Relaxed crystal structures

Li3GdSi2 (P-3m1), relaxed in r2SCAN:
{"group": "P-3m1", "cell": {"a": 4.349, "c": 6.59}, "sites": [["Li", "1a", 0, 0, 0], ["Li", "2d", "1/3", "2/3", 0.1599], ["Gd", "1b", 0, 0, 0.5], ["Si", "2d", "1/3", "2/3", 0.7467]]}

GdY2Pd3 (P4/mmm), relaxed in r2SCAN:
{"group": "P4/mmm", "cell": {"a": 3.507, "c": 10.534}, "sites": [["Gd", "1a", 0, 0, 0], ["Y", "2g", 0, 0, 0.3345], ["Pd", "2h", 0.5, 0.5, 0.1693], ["Pd", "1d", 0.5, 0.5, 0.5]]}

GdY2Zn3 (P4/mmm), relaxed in r2SCAN:
{"group": "P4/mmm", "cell": {"a": 3.57, "c": 10.728}, "sites": [["Gd", "1a", 0, 0, 0], ["Y", "2g", 0, 0, 0.3335], ["Zn", "2h", 0.5, 0.5, 0.1713], ["Zn", "1d", 0.5, 0.5, 0.5]]}

GdY2Zn3 (P-3m1), relaxed in r2SCAN:
{"group": "P-3m1", "cell": {"a": 5.05, "c": 6.186}, "sites": [["Gd", "1a", 0, 0, 0], ["Y", "2d", "1/3", "2/3", 0.6667], ["Zn", "1b", 0, 0, 0.5], ["Zn", "2d", "1/3", "2/3", 0.1679]]}

GdY2Cd3 (P4/mmm), relaxed in r2SCAN:
{"group": "P4/mmm", "cell": {"a": 3.745, "c": 11.237}, "sites": [["Gd", "1a", 0, 0, 0], ["Y", "2g", 0, 0, 0.3337], ["Cd", "2h", 0.5, 0.5, 0.1716], ["Cd", "1d", 0.5, 0.5, 0.5]]}

GdY2Hg3 (P4/mmm), relaxed in r2SCAN:
{"group": "P4/mmm", "cell": {"a": 3.709, "c": 11.176}, "sites": [["Gd", "1a", 0, 0, 0], ["Y", "2g", 0, 0, 0.334], ["Hg", "2h", 0.5, 0.5, 0.1726], ["Hg", "1d", 0.5, 0.5, 0.5]]}

GdLu2Cd3 (P4/mmm), relaxed in r2SCAN:
{"group": "P4/mmm", "cell": {"a": 3.676, "c": 11.099}, "sites": [["Gd", "1a", 0, 0, 0], ["Lu", "2g", 0, 0, 0.3369], ["Cd", "2h", 0.5, 0.5, 0.1794], ["Cd", "1d", 0.5, 0.5, 0.5]]}

GdLu2Cd3 (Cmmm), relaxed in r2SCAN:
{"group": "Cmmm", "cell": {"a": 15.765, "b": 5.218, "c": 3.645}, "sites": [["Gd", "2a", 0, 0, 0], ["Lu", "4g", 0.3348, 0, 0], ["Cd", "2c", 0.5, 0, 0.5], ["Cd", "4h", 0.1725, 0, 0.5]]}

GdLu2Cd3 (Cmcm), relaxed in r2SCAN:
{"group": "Cmcm", "cell": {"a": 10.869, "b": 11.821, "c": 4.793}, "sites": [["Gd", "4c", 0, 0.1549, 0.25], ["Lu", "8g", 0.336, 0.1623, 0.25], ["Cd", "4c", 0, 0.4283, 0.25], ["Cd", "8g", 0.3176, 0.4273, 0.25]]}
